Relaxed surfaces of Mn5Si3 (P63/mcm)

Miller indices refer to the conventional cell with roughly a = 7.1 Å, c = 5.0 Å. A slab's termination, or an adsorbate's site, needn't be the most stable one. Unless it was free, the lattice is the bulk crystal's, which may come from another functional.

A (0001) slab with N added as an adsorbate (20 Mn, 1 N and 12 Si atoms, net moment 46.2 μB), relaxed in RPBE with the first 23 atoms held:
33
Lattice="6.9671 0 0 -3.4836 6.0337 0 0 0 23.9637" pbc="T T F"
Mn 3.484 2.011 5.964
Si 1.361 2.394 7.063
Si -2.091 3.659 7.063
Si 0.73 6.015 7.063
Mn 1.755 0.016 7.315
Mn 6.076 1.512 7.315
Mn 2.62 4.506 7.315
Mn 0 4.022 8.192
Mn 3.484 2.011 8.364
Mn 0.859 1.489 9.53
Mn -2.623 4.545 9.53
Mn 1.764 6.033 9.53
Si -1.387 2.414 9.565
Si 2.087 3.625 9.565
Si -0.699 6.028 9.565
Mn 0 4.022 10.685
Mn 3.484 2.011 10.779
Mn 1.719 0.001 11.933
Si 4.183 0.006 11.898
Mn 6.107 1.488 11.933
Si 1.397 2.409 11.898
Si 4.871 3.62 11.898
Mn 2.625 4.544 11.933
Mn 0 4.022 13.049
Mn 3.484 2.011 13.246
Mn 0.757 1.417 14.177
Mn -2.635 4.669 14.178
Mn 1.878 5.981 14.178
Si 2.886 0.013 14.285
Si 5.513 2.492 14.286
Si 2.053 3.528 14.285
N 0 0 15.017
Mn 0 4.023 15.434

A (0001) slab (20 Mn and 12 Si atoms, net moment 49.7 μB), relaxed in RPBE with the first 23 atoms held:
32
Lattice="6.9671 0 0 -3.4836 6.0337 0 0 0 23.9637" pbc="T T F"
Mn 3.484 2.011 5.964
Si 1.361 2.394 7.063
Si -2.091 3.659 7.063
Si 0.73 6.015 7.063
Mn 1.755 0.016 7.315
Mn 6.076 1.512 7.315
Mn 2.62 4.506 7.315
Mn 0 4.022 8.192
Mn 3.484 2.011 8.364
Mn 0.859 1.489 9.53
Mn -2.623 4.545 9.53
Mn 1.764 6.033 9.53
Si -1.387 2.414 9.565
Si 2.087 3.625 9.565
Si -0.699 6.028 9.565
Mn 0 4.022 10.685
Mn 3.484 2.011 10.779
Mn 1.719 0.001 11.933
Si 4.183 0.006 11.898
Mn 6.107 1.488 11.933
Si 1.397 2.409 11.898
Si 4.871 3.62 11.898
Mn 2.625 4.544 11.933
Mn 0 4.022 13.099
Mn 3.484 2.011 13.273
Mn 0.869 1.532 14.149
Mn 1.722 6.021 14.15
Mn -2.591 4.515 14.15
Si 2.753 0.016 14.396
Si 5.577 2.375 14.397
Si 2.121 3.642 14.396
Mn 0 4.023 15.502
